Relaxed point defects in K2SrCu2Ge2Se6 (C2)

Each is one defect in a periodic cell, named by the atoms that it adds and removes. Nearby atoms may have rearranged, and its site needn't be the most stable one. Unless it was free, the lattice is the bulk crystal's, which may come from another functional.

Cu in place of one Se atom (Cu9Ge8K8Se23Sr4, charge +1), relaxed in r2SCAN+rVV10:
52
Lattice="-5.8333 -6.0211 8.637 -5.8333 6.0211 8.637 -8.0639 -6.0211 -8.5671" pbc="T T T"
Se -6.735 -4.6 -6.369
K -9.191 -3.958 -4.268
Se -8.095 -6.035 -1.908
Se -11.434 -4.099 -1.881
Se -11.524 -8.002 -1.85
Se -8.013 -2.036 -1.812
Cu -6.896 -4.065 -1.324
Ge -10.345 -6.07 -1.136
Sr -3.641 -1.96 0.001
Sr -10.42 -1.94 0.109
Sr -13.735 -8.544 0.272
Ge -10.423 -6.098 1.294
Ge -13.838 -0.455 1.329
Ge -6.873 -0.02 1.285
Cu -7.005 -4.022 1.486
Se -2.228 0.069 1.878
Se -9.309 -8.065 2.032
Se -9.311 -4.128 2.042
Se -12.667 -6.123 2.091
Se -5.856 -2.024 2.054
Se -9.107 0.032 2.098
K -11.707 -3.896 4.323
K -11.608 -8.212 4.376
K -4.577 -3.899 4.351
K -8.084 -2.076 4.412
K -15.107 -1.98 4.373
K -8.024 2.07 4.421
Se -10.528 -5.983 6.579
Se -6.999 -4.205 6.601
Se -17.416 -5.985 6.692
Se -10.432 1.841 6.688
Se -13.952 -4.132 6.756
Se -10.338 -2.043 6.768
Se -6.869 3.939 6.9
Se -6.891 -0.1 7.016
Cu -5.636 1.932 7.137
Cu -9.262 -4.092 7.286
Cu -16.251 -4.007 7.306
Ge -12.74 -6.044 7.467
Ge -9.275 -0.052 7.482
Sr -12.733 -2.059 8.731
Cu -6.322 0.714 9.249
Cu -6.335 3.278 9.242
Ge -9.325 0.018 9.905
Cu -9.205 -3.925 10.044
Cu -16.23 -4.07 10.129
Se -7.961 1.95 10.556
Se -11.495 -4.141 10.675
Se -8.144 -1.907 10.662
Se -11.559 0.076 10.715
K -10.452 -2.044 13.002
Ge -11.578 0.017 16.124

Cu in place of one Se atom (Cu9Ge8K8Se23Sr4, charge +3), loosely relaxed in r2SCAN+rVV10:
52
Lattice="-5.8333 -6.0211 8.637 -5.8333 6.0211 8.637 -8.0639 -6.0211 -8.5671" pbc="T T T"
Ge -8.697 -5.837 -7.447
Se -6.997 -4.687 -6.349
K -9.361 -3.978 -4.209
Se -7.946 -2.051 -2.05
Se -8.194 -6.033 -1.949
Se -11.632 -4.22 -1.923
Se -11.528 -8.083 -1.823
Cu -6.964 -4.094 -1.37
Ge -10.415 -6.104 -1.137
Sr -10.142 -2.347 -0.061
Sr -3.599 -2.309 0.053
Sr -13.702 -8.292 0.333
Ge -6.98 -0.136 1.218
Ge -10.428 -6.029 1.31
Cu -6.944 -4.1 1.549
Se -9.315 -0.068 1.964
Se -12.673 -5.978 2.118
Se -9.243 -4.14 2.142
Se -5.9 -2.053 2.074
Se -2.653 -0.114 2.14
Se -9.122 -7.824 2.172
K -11.49 -8.186 4.328
K -11.566 -4.02 4.436
K -4.627 -4.015 4.435
K -15.024 -2.16 4.401
K -8.152 1.844 4.426
K -8.029 -2.114 4.504
Se -10.465 -6.113 6.745
Se -10.353 -2.09 6.718
Se -10.515 1.71 6.66
Se -7.067 3.913 6.655
Se -13.912 -4.177 6.779
Se -7.029 -4.182 6.905
Se -17.492 -6.079 7.073
Se -6.973 -0.09 7.087
Cu -5.842 1.987 7.101
Cu -9.359 -4.128 7.323
Ge -12.727 -6.126 7.426
Cu -16.149 -3.977 7.395
Ge -9.346 -0.129 7.564
Sr -12.701 -1.972 8.662
Cu -17.143 -5.352 9.29
Cu -6.398 0.822 9.293
Cu -15.338 -3.849 9.912
Ge -9.402 -0.118 9.999
Cu -9.512 -4.057 10.095
Se -11.786 -4.185 10.647
Se -8.265 -2.132 10.602
Se -8.077 1.714 10.706
Se -11.618 -0.043 10.822
K -10.512 -2.174 12.991
Ge -11.792 -0.204 16.04

Cu in place of one Se atom (Cu9Ge8K8Se23Sr4, charge -1), loosely relaxed in r2SCAN+rVV10:
52
Lattice="-5.8333 -6.0211 8.637 -5.8333 6.0211 8.637 -8.0639 -6.0211 -8.5671" pbc="T T T"
Ge -8.15 -6.027 -7.294
K -9.264 -4.068 -4.214
Se -8.126 -6.132 -1.925
Se -11.599 -4.18 -1.855
Se -7.992 -2.182 -1.884
Se -11.285 -8.218 -1.394
Cu -6.884 -4.187 -1.372
Ge -10.339 -6.024 -1.058
Sr -3.4 -2.18 0.016
Sr -13.928 -8.215 0.128
Sr -10.408 -1.869 0.065
Cu -10.476 -8.909 0.77
Ge -10.32 -5.805 1.367
Cu -13.904 -4.148 1.488
Cu -6.824 -4.099 1.556
Ge -7.144 -0.355 1.556
Se -9.919 0.922 1.583
Se -12.615 -6.055 2.049
Se -9.156 -3.847 2.005
Se -12.872 -2.089 1.983
Se -5.575 -2.174 2.074
Se -2.32 -0.152 2.08
Se -9.136 -7.609 2.257
K -8.195 1.877 4.221
K -11.557 -8.18 4.376
K -4.65 -4.052 4.411
K -11.582 -4.022 4.401
K -8.004 -2.126 4.405
K -15.1 -2.278 4.474
Se -17.6 -6.165 6.585
Se -7.003 3.877 6.564
Se -10.515 -6.144 6.734
Se -13.976 -4.447 6.675
Se -7.059 -4.246 6.708
Se -10.411 -2.116 6.727
Se -7.002 -0.103 6.721
Se -10.434 1.75 6.682
Cu -5.851 1.917 7.234
Cu -9.358 -4.164 7.31
Ge -9.281 -0.161 7.459
Ge -12.733 -6.25 7.674
Cu -16.144 -4.689 7.757
Sr -12.86 -2.313 8.666
Ge -9.328 -0.17 9.901
Cu -17.975 -4.72 10.139
Cu -9.344 -4.211 10.114
Se -11.651 -4.332 10.609
Se -8.225 -2.168 10.631
Se -11.594 -0.157 10.605
Se -8.117 1.71 10.656
K -10.574 -2.276 12.894
Ge -11.759 -0.204 16.083

Cu in place of one Se atom (Cu9Ge8K8Se23Sr4, charge -3), loosely relaxed in r2SCAN+rVV10:
52
Lattice="-5.8333 -6.0211 8.637 -5.8333 6.0211 8.637 -8.0639 -6.0211 -8.5671" pbc="T T T"
Ge -8.046 -6.103 -7.364
K -9.325 -4.021 -4.181
Se -8.181 -6.098 -1.946
Se -11.612 -4.25 -1.884
Se -7.943 -2.154 -1.906
Se -11.298 -8.29 -1.431
Cu -6.882 -4.19 -1.395
Ge -10.363 -6.084 -0.82
Sr -10.445 -1.854 -0.106
Sr -3.559 -2.134 0.019
Sr -13.88 -8.05 0.216
Cu -11.045 -9.554 0.639
Ge -7.205 -0.027 1.447
Cu -13.996 -4.093 1.502
Cu -6.859 -3.94 1.528
Ge -10.101 -6.018 1.725
Se -9.177 -3.633 1.912
Se -12.63 -5.95 2.005
Se -12.805 -2.081 1.98
Se -2.239 -0.119 1.96
Se -12.832 -10.205 2.126
Se -5.743 -1.926 2.078
K -11.599 -8.112 4.295
K -11.409 -4.01 4.281
K -4.716 -3.871 4.369
K -8.082 -2.04 4.401
K -15.115 -2.176 4.461
K -7.869 1.859 4.45
Se -17.566 -6.141 6.323
Se -13.835 -4.431 6.32
Se -10.433 -6.14 6.637
Se -10.425 1.76 6.64
Se -7.005 -4.154 6.767
Se -10.455 -2.119 6.779
Se -7.024 -0.075 6.784
Se -6.969 3.954 6.761
Cu -9.327 -4.147 7.278
Cu -5.806 1.944 7.326
Ge -12.703 -6.163 7.549
Cu -15.862 -4.855 7.534
Ge -9.322 -0.152 7.477
Sr -13.169 -2.346 8.606
Cu -15.121 -5.071 9.828
Ge -9.422 -0.11 9.917
Cu -9.186 -4.13 10.04
Se -11.49 -4.164 10.424
Se -11.724 -0.045 10.546
Se -8.243 -2.036 10.685
Se -8.23 1.822 10.651
Se -15.152 -2.836 10.836
K -10.682 -2.239 12.849
Ge -11.609 -0.089 16.004

Cu in place of one Se atom (Cu9Ge8K8Se23Sr4, charge +2, atomic moments summing to 0.7 μB), relaxed in r2SCAN+rVV10:
52
Lattice="-5.8333 -6.0211 8.637 -5.8333 6.0211 8.637 -8.0639 -6.0211 -8.5671" pbc="T T T"
Se -6.753 -4.671 -6.345
K -9.204 -3.963 -4.248
Se -11.513 -7.992 -1.866
Se -8.098 -6.026 -1.896
Se -11.432 -4.087 -1.86
Se -7.977 -2.036 -1.843
Cu -6.887 -4.068 -1.31
Ge -10.345 -6.066 -1.128
Sr -3.715 -2.006 -0.021
Sr -10.328 -1.979 0.103
Sr -13.676 -8.512 0.277
Ge -10.42 -6.124 1.298
Ge -13.966 -0.375 1.296
Ge -6.876 -0.031 1.259
Cu -6.986 -4.043 1.479
Se -2.327 0.085 1.879
Se -9.32 -8.127 1.99
Se -12.655 -6.133 2.117
Se -9.282 -4.181 2.063
Se -5.88 -2.026 2.063
Se -9.096 0.032 2.107
K -11.69 -3.899 4.327
K -11.568 -8.212 4.381
K -4.576 -3.896 4.36
K -8.085 -2.077 4.413
K -15.088 -1.972 4.387
K -8.002 2.059 4.423
Se -10.519 -5.968 6.586
Se -6.995 -4.164 6.638
Se -17.415 -5.985 6.748
Se -10.433 1.8 6.661
Se -13.954 -4.118 6.76
Se -10.324 -2.039 6.772
Se -6.901 3.962 6.879
Se -6.858 -0.077 7.031
Cu -5.633 1.972 7.139
Cu -9.261 -4.081 7.291
Cu -16.252 -3.996 7.319
Ge -12.74 -6.031 7.443
Ge -9.242 -0.056 7.477
Sr -12.716 -2.042 8.727
Cu -6.478 3.297 9.189
Cu -6.277 0.753 9.272
Ge -9.304 0.017 9.895
Cu -9.255 -3.876 9.988
Cu -16.278 -4.12 10.122
Se -7.953 1.951 10.582
Se -11.499 -4.162 10.68
Se -8.119 -1.915 10.655
Se -11.523 0.067 10.729
K -10.419 -2.041 13.013
Ge -11.593 0.023 16.089

Cu in place of one Se atom (Cu9Ge8K8Se23Sr4, charge -2, atomic moments summing to 0.5 μB), relaxed in r2SCAN+rVV10:
52
Lattice="-5.8333 -6.0211 8.637 -5.8333 6.0211 8.637 -8.0639 -6.0211 -8.5671" pbc="T T T"
Ge -8.082 -6.126 -7.362
K -9.314 -4.055 -4.166
Se -7.946 -2.11 -1.961
Se -8.195 -6.119 -1.883
Se -11.577 -4.33 -1.803
Se -11.354 -8.288 -1.491
Cu -6.949 -4.169 -1.373
Ge -10.344 -6.149 -0.742
Sr -10.423 -1.93 -0.109
Sr -3.552 -2.128 0.016
Sr -13.945 -8.02 0.185
Cu -11.145 -9.513 0.619
Ge -7.168 -0.066 1.381
Cu -13.987 -4.07 1.493
Cu -6.872 -3.98 1.53
Ge -10.161 -6.044 1.811
Se -9.184 -3.692 1.916
Se -12.69 -5.964 2.028
Se -12.789 -2.071 1.972
Se -2.259 -0.124 1.985
Se -12.867 -10.213 2.099
Se -5.771 -1.956 2.06
K -11.548 -8.148 4.249
K -11.468 -3.998 4.293
K -4.692 -3.884 4.377
K -8.063 -2.074 4.388
K -7.979 1.895 4.389
K -15.086 -2.182 4.475
Se -17.563 -6.155 6.409
Se -13.8 -4.334 6.516
Se -10.427 -6.123 6.609
Se -10.404 -2.098 6.742
Se -7.04 -0.037 6.73
Se -10.481 1.763 6.67
Se -6.956 3.934 6.74
Se -7.002 -4.162 6.75
Cu -9.315 -4.141 7.266
Cu -5.787 1.939 7.33
Cu -15.969 -4.674 7.388
Ge -12.657 -6.18 7.532
Ge -9.31 -0.124 7.482
Sr -12.893 -2.22 8.665
Cu -15.092 -5.055 9.701
Ge -9.389 -0.099 9.934
Cu -9.194 -4.128 10.054
Se -11.492 -4.225 10.513
Se -15.148 -2.828 10.595
Se -11.667 -0.039 10.637
Se -8.245 -2.043 10.699
Se -8.216 1.841 10.65
K -10.612 -2.293 12.917
Ge -11.647 -0.096 16.022

Ge in place of one K atom (Cu8Ge9K7Se24Sr4, charge +1), relaxed in r2SCAN+rVV10:
52
Lattice="-5.8333 -6.0211 8.637 -5.8333 6.0211 8.637 -8.0639 -6.0211 -8.5671" pbc="T T T"
Ge -8.1 -6.095 -7.166
Ge -9.271 -4.34 -4.215
Se -8.193 -5.978 -2.361
Se -11.505 -4.234 -2.223
Se -8.12 -2.068 -2.002
Se -11.537 -8.102 -1.917
Cu -6.96 -4.066 -1.526
Ge -10.396 -6.127 -1.327
Sr -10.472 -2.143 -0.002
Sr -13.895 -8.16 0.118
Sr -3.484 -2.036 0.118
Ge -10.369 -6.074 1.134
Ge -7.018 -0.068 1.25
Cu -6.838 -4.047 1.333
Cu -13.9 -4.024 1.371
Se -9.382 -8.099 1.875
Se -12.626 -5.963 1.861
Se -9.145 -4.202 1.873
Se -5.871 -1.999 2.032
Se -9.275 -0.049 2.025
Se -12.795 -2.048 2.075
Se -12.809 -10.21 2.291
Se -2.244 0.073 2.442
K -11.639 -8.053 4.34
K -11.539 -4.024 4.339
K -4.739 -4.015 4.344
K -8.163 -2.151 4.333
K -8.147 2.08 4.342
K -15.09 -2.382 4.385
Se -7.007 -0.073 6.62
Se -10.553 -6.072 6.723
Se -13.984 -4.224 6.719
Se -10.412 -2.019 6.677
Se -7.133 -4.229 6.798
Se -10.46 1.871 6.782
Se -17.557 -5.987 6.875
Se -6.879 3.908 6.851
Cu -5.738 1.861 7.143
Cu -9.435 -4.072 7.339
Ge -12.821 -6.153 7.449
Cu -16.257 -4.068 7.387
Ge -9.257 -0.081 7.437
Sr -12.808 -2.034 8.576
Ge -9.279 -0.122 9.879
Cu -16.359 -4.118 10.155
Cu -9.328 -4.054 10.251
Se -11.659 -4.131 10.543
Se -11.555 -0.03 10.581
Se -8.115 1.814 10.597
Se -8.161 -2.056 10.719
K -10.514 -2.023 12.976
Ge -11.74 -0.068 16.208

Ge in place of one K atom (Cu8Ge9K7Se24Sr4, charge -1), loosely relaxed in r2SCAN+rVV10:
52
Lattice="-5.8333 -6.0211 8.637 -5.8333 6.0211 8.637 -8.0639 -6.0211 -8.5671" pbc="T T T"
Ge -8.172 -6.096 -7.239
K -9.311 -3.966 -4.215
Se -11.698 -7.849 -2.084
Se -8.179 -6.143 -2.075
Se -11.576 -4.054 -1.818
Se -7.998 -2.345 -1.572
Cu -6.768 -4.298 -1.292
Ge -10.443 -6.042 -1.221
Sr -3.611 -2.116 0.02
Sr -13.892 -8.183 0.073
Sr -10.487 -2.053 0.273
Ge -10.395 -6.13 1.226
Ge -6.875 -0.146 1.222
Cu -6.857 -4.026 1.348
Cu -13.873 -4.071 1.621
Se -9.342 -8.159 1.877
Se -2.385 0.055 1.91
Se -12.658 -6.068 1.985
Se -9.169 -4.267 2.01
Se -12.752 -10.222 2.095
Se -9.148 -0.058 2.143
Se -5.8 -2.083 2.191
Se -13 -1.998 2.438
K -11.469 -4.101 4.349
K -4.563 -4.098 4.277
K -8.047 2.057 4.342
K -11.665 -8.182 4.421
K -8.099 -2.203 4.369
Ge -14.96 -1.857 4.65
Se -14.22 -3.792 5.921
Se -6.952 -0.109 6.614
Se -10.39 1.711 6.592
Se -10.533 -6.149 6.67
Se -6.95 -4.289 6.696
Se -10.309 -2.168 6.737
Se -17.382 -6.015 6.825
Se -6.883 3.901 6.823
Cu -16.383 -3.86 6.902
Cu -9.265 -4.233 7.282
Cu -5.807 1.856 7.274
Ge -12.941 -6.086 7.368
Ge -9.197 -0.163 7.391
Sr -12.853 -2.393 8.443
Ge -9.287 -0.059 9.816
Cu -9.34 -3.968 10.014
Cu -16.285 -4.197 10.175
Se -11.606 -0.085 10.384
Se -11.611 -4.156 10.648
Se -8.185 -1.992 10.636
Se -8.136 1.862 10.583
K -10.533 -2.041 12.946
Ge -11.591 -0.139 16.15

Ge in place of one K atom (Cu8Ge9K7Se24Sr4, charge -3), relaxed in r2SCAN+rVV10:
52
Lattice="-5.8333 -6.0211 8.637 -5.8333 6.0211 8.637 -8.0639 -6.0211 -8.5671" pbc="T T T"
Ge -8.027 -6.106 -7.409
Ge -9.538 -4.18 -3.989
Se -8.387 -2.542 -2.578
Se -11.551 -4.205 -1.936
Se -11.742 -8.069 -1.728
Se -8.151 -6.361 -1.66
Cu -7.09 -4.287 -1.712
Ge -10.449 -6.184 -1.127
Sr -3.666 -2.254 -0.193
Sr -10.112 -2.011 -0.115
Ge -6.869 0.121 1.223
Ge -10.478 -6.075 1.291
Cu -6.939 -4.086 1.44
Cu -13.879 -3.978 1.489
Se -2.266 -0.244 1.681
Se -12.72 -10.19 1.944
Se -12.629 -2.012 1.875
Se -5.894 -2.008 1.909
Se -9.347 -8.048 2.017
Se -12.741 -5.984 2.049
Se -9.25 -4.156 1.992
Se -9.166 0.016 2.037
K -11.724 -8.081 4.253
K -4.594 -3.9 4.251
K -8.135 -2.059 4.325
K -11.674 -3.88 4.4
K -15.109 -1.874 4.357
K -8.176 2.065 4.352
Se -10.655 1.805 6.329
Se -10.612 -6.002 6.629
Se -7.047 -0.031 6.602
Se -17.421 -6.003 6.667
Se -6.959 -4.15 6.654
Se -13.993 -4.031 6.72
Se -6.936 3.972 6.693
Se -10.36 -2.017 6.778
Cu -9.278 -4.094 7.091
Cu -5.831 1.921 7.108
Cu -16.282 -3.993 7.262
Ge -12.989 -6.178 7.387
Ge -9.339 0.105 7.448
Sr -12.605 -2.343 8.88
Sr -6.292 -2.048 8.908
Ge -9.042 -0.158 9.905
Cu -16.245 -4.078 10.076
Cu -9.159 -4.214 10.617
Se -11.439 0.022 10.552
Se -8.109 2.019 10.562
Se -11.455 -4.221 11.09
Se -7.921 -2.465 11.563
K -10.586 -1.922 13.018
Ge -11.612 -0.066 16.016

Ge in place of one K atom (Cu8Ge9K7Se24Sr4, charge -2, atomic moments summing to 0.7 μB), relaxed in r2SCAN+rVV10:
52
Lattice="-5.8333 -6.0211 8.637 -5.8333 6.0211 8.637 -8.0639 -6.0211 -8.5671" pbc="T T T"
Ge -8.069 -6.088 -7.348
Ge -9.453 -3.998 -3.888
Se -8.27 -2.296 -2.284
Se -11.527 -4.253 -2.056
Se -8.141 -6.297 -1.781
Se -11.7 -8.118 -1.717
Cu -7.066 -4.207 -1.6
Ge -10.423 -6.207 -1.163
Sr -3.616 -2.264 -0.142
Sr -10.349 -2.101 -0.048
Ge -6.914 -0.008 1.188
Ge -10.456 -6.09 1.261
Cu -6.926 -4.109 1.402
Cu -13.879 -3.973 1.487
Se -2.289 -0.212 1.811
Se -5.878 -2.044 1.92
Se -12.735 -10.177 1.961
Se -9.342 -8.067 1.986
Se -12.719 -5.973 2.008
Se -9.231 -4.183 1.975
Se -12.693 -1.989 1.984
Se -9.193 -0.018 1.969
K -11.753 -8.088 4.232
K -4.605 -3.942 4.272
K -8.128 -2.086 4.307
K -8.165 2.046 4.312
K -11.641 -3.901 4.377
K -15.123 -1.991 4.378
Se -10.642 1.851 6.34
Se -10.53 -6.022 6.598
Se -7.025 -0.033 6.569
Se -17.469 -6.05 6.68
Se -6.977 -4.154 6.685
Se -13.979 -4.106 6.722
Se -10.37 -1.988 6.705
Se -6.936 3.955 6.731
Cu -9.298 -4.051 7.074
Cu -5.811 1.914 7.099
Ge -12.851 -6.147 7.336
Cu -16.275 -4.069 7.27
Ge -9.328 0.116 7.409
Sr -12.629 -2.2 8.793
Sr -6.288 -2.035 8.906
Ge -9.035 -0.187 9.866
Cu -16.266 -4.09 10.056
Se -11.417 0.02 10.54
Se -8.104 1.966 10.579
Cu -9.162 -4.165 10.707
Se -11.51 -4.212 10.836
Se -7.944 -2.382 11.64
K -10.693 -1.968 12.982
Ge -11.645 -0.071 16.065

Ge in place of one Sr atom (Cu8Ge9K8Se24Sr3, charge +2), relaxed in r2SCAN+rVV10:
52
Lattice="-5.8333 -6.0211 8.637 -5.8333 6.0211 8.637 -8.0639 -6.0211 -8.5671" pbc="T T T"
Ge -8.118 -6.111 -7.355
K -9.232 -3.951 -4.261
Se -8.241 -6.107 -1.967
Se -11.645 -4.192 -1.886
Se -7.987 -2.095 -1.875
Se -11.738 -8.124 -1.612
Cu -6.957 -4.177 -1.367
Ge -10.483 -6.102 -1.135
Sr -3.523 -2.111 0.012
Ge -13.904 -8.156 0.088
Sr -10.392 -2.103 0.078
Ge -10.455 -6.159 1.273
Ge -6.962 -0.061 1.265
Cu -6.954 -4.157 1.45
Cu -13.873 -4.097 1.468
Se -12.8 -10.027 1.744
Se -12.82 -6.203 1.812
Se -9.333 -8.1 2.027
Se -5.921 -2.081 1.979
Se -2.279 -0.043 2.017
Se -9.268 -4.263 2.055
Se -12.8 -2.029 2.061
Se -9.225 0.004 2.06
K -11.608 -8.153 4.353
K -11.701 -4.033 4.353
K -4.687 -3.944 4.361
K -15.166 -2.155 4.409
K -8.149 -2.139 4.382
K -8.052 1.987 4.374
Se -17.472 -6.056 6.713
Se -10.521 -6.026 6.668
Se -14.026 -4.198 6.732
Se -10.418 -2.092 6.715
Se -10.482 1.749 6.665
Se -6.954 3.992 6.666
Se -6.93 -0.181 6.918
Se -6.945 -4.005 6.989
Cu -16.317 -4.075 7.34
Cu -9.285 -4.087 7.28
Cu -5.885 1.93 7.273
Ge -12.782 -6.089 7.463
Ge -9.292 -0.144 7.451
Sr -12.795 -2.087 8.684
Ge -9.274 -0.076 9.86
Cu -9.251 -4.075 10.024
Cu -16.291 -4.074 10.083
Se -8.012 -2.094 10.352
Se -11.546 -4.189 10.626
Se -8.113 1.833 10.617
Se -11.516 -0.077 10.693
K -10.409 -2.147 12.955
Ge -11.635 -0.09 16.079

Ge in place of one Sr atom (Cu8Ge9K8Se24Sr3, charge -2), loosely relaxed in r2SCAN+rVV10:
52
Lattice="-5.8333 -6.0211 8.637 -5.8333 6.0211 8.637 -8.0639 -6.0211 -8.5671" pbc="T T T"
Ge -8.054 -6.117 -7.352
K -9.268 -3.964 -4.324
Se -11.558 -8.095 -1.957
Se -8.214 -6.015 -1.994
Se -11.658 -4.198 -1.938
Se -7.981 -2.103 -1.884
Cu -6.881 -4.147 -1.262
Ge -10.471 -6.132 -1.204
Sr -3.528 -2.162 -0.001
Sr -10.422 -2.092 -0.016
Ge -10.545 -6.149 1.254
Ge -6.957 -0.039 1.258
Cu -7.288 -3.935 1.417
Cu -13.684 -3.983 1.532
Se -12.726 -10.145 1.86
Se -9.358 -8.087 2.006
Se -12.805 -6.145 1.964
Se -5.953 -2.05 1.966
Se -2.231 -0.164 2.005
Se -9.217 -0.029 2.011
Se -9.537 -4.147 2.062
Se -12.631 -1.939 2.101
K -4.633 -3.997 4.21
K -11.577 -8.259 4.373
K -15.028 -2.15 4.389
K -8.157 -2.122 4.442
K -8.087 1.887 4.434
K -11.702 -4.001 4.461
Se -17.482 -6.07 6.644
Se -10.509 -6.072 6.662
Se -6.938 3.953 6.655
Se -13.997 -4.198 6.768
Se -6.962 -4.14 6.776
Se -10.363 -2.057 6.829
Se -10.427 1.699 6.756
Se -7.031 -0.153 6.918
Cu -16.307 -4.082 7.253
Cu -9.291 -4.117 7.279
Cu -5.896 1.891 7.305
Ge -12.762 -6.104 7.457
Ge -9.264 -0.141 7.897
Ge -5.91 -2.229 8.646
Sr -12.793 -1.977 8.677
Cu -9.271 -4.25 9.986
Cu -16.253 -4.099 10.062
Se -7.879 -2.39 10.211
Ge -9.25 -0.127 10.474
Se -11.915 0.168 10.54
Se -7.937 2.034 10.513
Se -11.555 -4.159 10.587
K -10.563 -2.023 12.814
Ge -11.653 -0.102 16.047

Ge in place of one Sr atom (Cu8Ge9K8Se24Sr3, charge -1, atomic moments summing to 0.7 μB), relaxed in r2SCAN+rVV10:
52
Lattice="-5.8333 -6.0211 8.637 -5.8333 6.0211 8.637 -8.0639 -6.0211 -8.5671" pbc="T T T"
Ge -8.07 -6.107 -7.352
K -9.229 -4.009 -4.28
Se -8.205 -6.053 -1.942
Se -11.643 -4.203 -1.924
Se -8.017 -2.092 -1.888
Se -11.593 -8.116 -1.83
Cu -6.914 -4.132 -1.325
Ge -10.472 -6.13 -1.17
Sr -3.486 -2.162 0.004
Sr -10.438 -2.097 0.02
Ge -10.518 -6.132 1.27
Ge -6.957 -0.067 1.255
Cu -7.13 -4.049 1.446
Cu -13.8 -4.014 1.516
Se -12.745 -10.12 1.849
Se -9.355 -8.079 2.012
Se -12.794 -6.121 1.957
Se -9.418 -4.171 2.045
Se -5.916 -2.075 1.958
Se -2.248 -0.118 2
Se -9.215 -0.033 2.02
Se -12.71 -1.977 2.09
K -11.619 -8.196 4.348
K -4.667 -3.966 4.297
K -11.677 -4.031 4.405
K -15.081 -2.145 4.422
K -8.142 -2.131 4.405
K -8.083 1.958 4.38
Se -17.477 -6.062 6.669
Se -10.511 -6.076 6.674
Se -10.398 -2.055 6.747
Se -10.463 1.755 6.681
Se -6.927 3.976 6.65
Se -13.977 -4.201 6.754
Se -6.974 -4.096 6.847
Se -7.012 -0.127 6.84
Cu -16.277 -4.094 7.284
Cu -9.315 -4.102 7.26
Cu -5.886 1.918 7.268
Ge -12.764 -6.114 7.456
Ge -9.281 -0.114 7.642
Ge -5.897 -2.19 8.682
Sr -12.781 -2.038 8.696
Cu -9.264 -4.171 10.008
Cu -16.253 -4.096 10.073
Ge -9.311 -0.118 10.138
Se -7.96 -2.261 10.381
Se -11.558 -4.187 10.601
Se -8.045 1.943 10.614
Se -11.8 0.024 10.698
K -10.437 -2.088 12.865
Ge -11.652 -0.08 16.057

Ge in place of one Cu atom (Cu7Ge9K8Se24Sr4, charge -1), loosely relaxed in r2SCAN+rVV10:
52
Lattice="-5.8333 -6.0211 8.637 -5.8333 6.0211 8.637 -8.0639 -6.0211 -8.5671" pbc="T T T"
Ge -8.067 -6.136 -7.383
K -9.208 -3.976 -4.293
Se -8.261 -6.051 -2.071
Se -11.622 -4.279 -1.989
Se -8.034 -2.024 -2.019
Se -11.523 -8.095 -1.889
Ge -10.42 -6.132 -0.999
Cu -7.295 -4.127 -0.934
Sr -10.403 -2.156 -0.054
Sr -3.523 -2.041 -0.08
Sr -13.795 -8.036 0.107
Ge -13.989 -4.354 1.049
Se -8.547 -4.12 1.289
Ge -6.931 -0.071 1.252
Cu -6.205 -3.906 1.396
Ge -10.368 -5.846 1.55
Se -12.652 -10.281 1.98
Se -9.327 -8.085 2.012
Se -9.206 -0.103 1.993
Se -2.241 -0.101 1.991
Se -12.825 -2.138 2.051
Se -5.579 -1.797 2.192
Se -13.415 -6.122 2.528
K -8.185 -2.335 4.186
K -11.578 -8.178 4.336
K -11.708 -4.07 4.345
K -8.202 2.001 4.314
K -4.689 -3.983 4.441
K -15.125 -2.19 4.411
Se -7.147 -0.109 6.535
Se -10.549 -6.027 6.619
Se -6.935 3.921 6.625
Se -17.477 -6.092 6.685
Se -10.463 -2.079 6.68
Se -13.982 -4.152 6.828
Se -7.018 -4.188 6.76
Se -10.726 1.768 6.894
Cu -9.329 -4.084 7.233
Cu -16.299 -4.114 7.317
Cu -5.854 1.813 7.258
Ge -12.799 -6.111 7.439
Ge -9.362 -0.107 7.419
Sr -12.872 -1.871 8.676
Ge -9.271 -0.209 9.867
Cu -9.374 -4.228 10.008
Cu -16.175 -4.109 10.063
Se -11.665 -4.094 10.512
Se -8.215 -2.231 10.491
Se -8.273 1.876 10.591
Se -11.426 -0.068 10.782
K -10.423 -2.249 12.958
Ge -11.667 -0.132 16.014

Ge in place of one Cu atom (Cu7Ge9K8Se24Sr4, charge -3), loosely relaxed in r2SCAN+rVV10:
52
Lattice="-5.8333 -6.0211 8.637 -5.8333 6.0211 8.637 -8.0639 -6.0211 -8.5671" pbc="T T T"
K -9.15 -3.903 -4.341
Se -11.476 -8.078 -1.852
Se -8.101 -6.034 -1.922
Se -11.492 -4.166 -1.911
Se -8.051 -2.093 -1.803
Cu -6.799 -4.099 -1.335
Ge -10.375 -6.102 -1.178
Sr -3.389 -2.082 0.106
Sr -10.615 -1.995 0.121
Ge -14.117 -4.561 0.838
Ge -10.466 -6.144 1.255
Ge -6.998 -0.065 1.301
Cu -7.052 -4.168 1.553
Se -12.753 -9.651 1.741
Ge -13.568 0.047 1.77
Se -9.23 -8.031 1.922
Se -9.395 -4.156 1.943
Se -13.117 -2.697 1.858
Se -5.925 -2.116 1.912
Se -2.197 0.037 1.982
Se -9.275 0.023 2.072
Se -12.682 -6.31 2.157
K -8.232 -2.33 4.234
K -15.096 -2.08 4.337
K -8.11 2.265 4.324
K -11.674 -4.079 4.397
K -11.49 -8.283 4.461
K -4.75 -3.858 4.459
Se -6.71 -0.118 5.705
Se -10.338 -2.031 6.583
Se -10.535 -6.09 6.737
Se -17.489 -6.006 6.723
Se -10.316 1.796 6.745
Se -7.029 -4.308 6.767
Se -13.907 -4.105 6.84
Se -6.812 3.894 6.854
Cu -5.821 1.636 7.037
Cu -9.331 -4.073 7.233
Cu -16.217 -4.099 7.333
Ge -8.831 -0.152 7.307
Ge -12.794 -6.097 7.501
Sr -6.163 -1.8 8.349
Sr -12.489 -1.876 8.737
Ge -9.698 -0.144 9.827
Cu -9.298 -4.061 10.081
Cu -16.282 -4.017 10.096
Se -11.609 -4.166 10.612
Se -8.301 -2.006 10.651
Se -8.235 1.691 10.748
Se -11.866 -0.024 11.188
K -10.466 -2.151 13.064
Ge -11.597 -0.094 16.421
